Relaxed crystal structures

PdClF (Pc), relaxed in r2SCAN+rVV10:
{"group": "Pc", "cell": {"a": 4.682, "b": 3.826, "c": 6.093, "beta": 110.4}, "sites": [["Pd", "2a", 0, 0.2656, 0], ["Cl", "2a", 0.2949, -0.015, 0.3227], ["F", "2a", 0.7621, 0.4834, 0.1924]]}

CuNCl (Pbam), relaxed in r2SCAN+rVV10:
{"group": "Pbam", "cell": {"a": 12.055, "b": 6.067, "c": 3.536}, "sites": [["Cu", "4g", 0.1682, 0.2003, 0], ["N", "4g", 0.0402, 0.0456, 0], ["Cl", "4g", 0.1625, 0.5653, 0]]}

CoSCl (P63mc), relaxed in r2SCAN+rVV10:
{"group": "P6_3mc", "cell": {"a": 3.24, "c": 11.409}, "sites": [["Co", "2b", "1/3", "2/3", 0.25], ["S", "2b", "2/3", "1/3", 0.3515], ["Cl", "2a", 0, 0, 0.1269]]}

RhSCl (P63mc), relaxed in r2SCAN+rVV10:
{"group": "P6_3mc", "cell": {"a": 3.383, "c": 11.515}, "sites": [["Rh", "2b", "1/3", "2/3", 0.25], ["S", "2b", "2/3", "1/3", 0.3532], ["Cl", "2a", 0, 0, 0.1135]]}

PdClF (P21), relaxed in r2SCAN+rVV10:
{"group": "P2_1", "cell": {"a": 5.058, "b": 3.942, "c": 5.98, "beta": 115.32}, "sites": [["Pd", "2a", 0.0013, 0, 0.2627], ["Cl", "2a", 0.2815, 0.2345, 0.0951], ["F", "2a", 0.2278, 0.2704, 0.5733]]}

PtClF (P21), relaxed in r2SCAN+rVV10:
{"group": "P2_1", "cell": {"a": 5.126, "b": 4.102, "c": 5.925, "beta": 117.33}, "sites": [["Pt", "2a", 0.0014, 0, 0.2606], ["Cl", "2a", 0.2766, 0.2387, 0.104], ["F", "2a", 0.2287, 0.2637, 0.5845]]}

IrSCl (P63mc), relaxed in r2SCAN+rVV10:
{"group": "P6_3mc", "cell": {"a": 3.429, "c": 11.393}, "sites": [["Ir", "2b", "1/3", "2/3", 0.25], ["S", "2b", "2/3", "1/3", 0.351], ["Cl", "2a", 0, 0, 0.1122]]}

IrSCl (P21/m), relaxed in r2SCAN+rVV10:
{"group": "P2_1/m", "cell": {"a": 6.323, "b": 3.437, "c": 5.372, "beta": 92.45}, "sites": [["Ir", "2e", 0.764, 0.25, -0.0089], ["S", "2e", 0.0816, 0.25, 0.2175], ["Cl", "2e", 0.4178, 0.25, 0.752]]}

RhSCl (P63mc), relaxed in r2SCAN+D4:
{"group": "P6_3mc", "cell": {"a": 3.386, "c": 11.566}, "sites": [["Rh", "2b", "1/3", "2/3", 0.25], ["S", "2b", "2/3", "1/3", 0.3526], ["Cl", "2a", 0, 0, 0.1144]]}
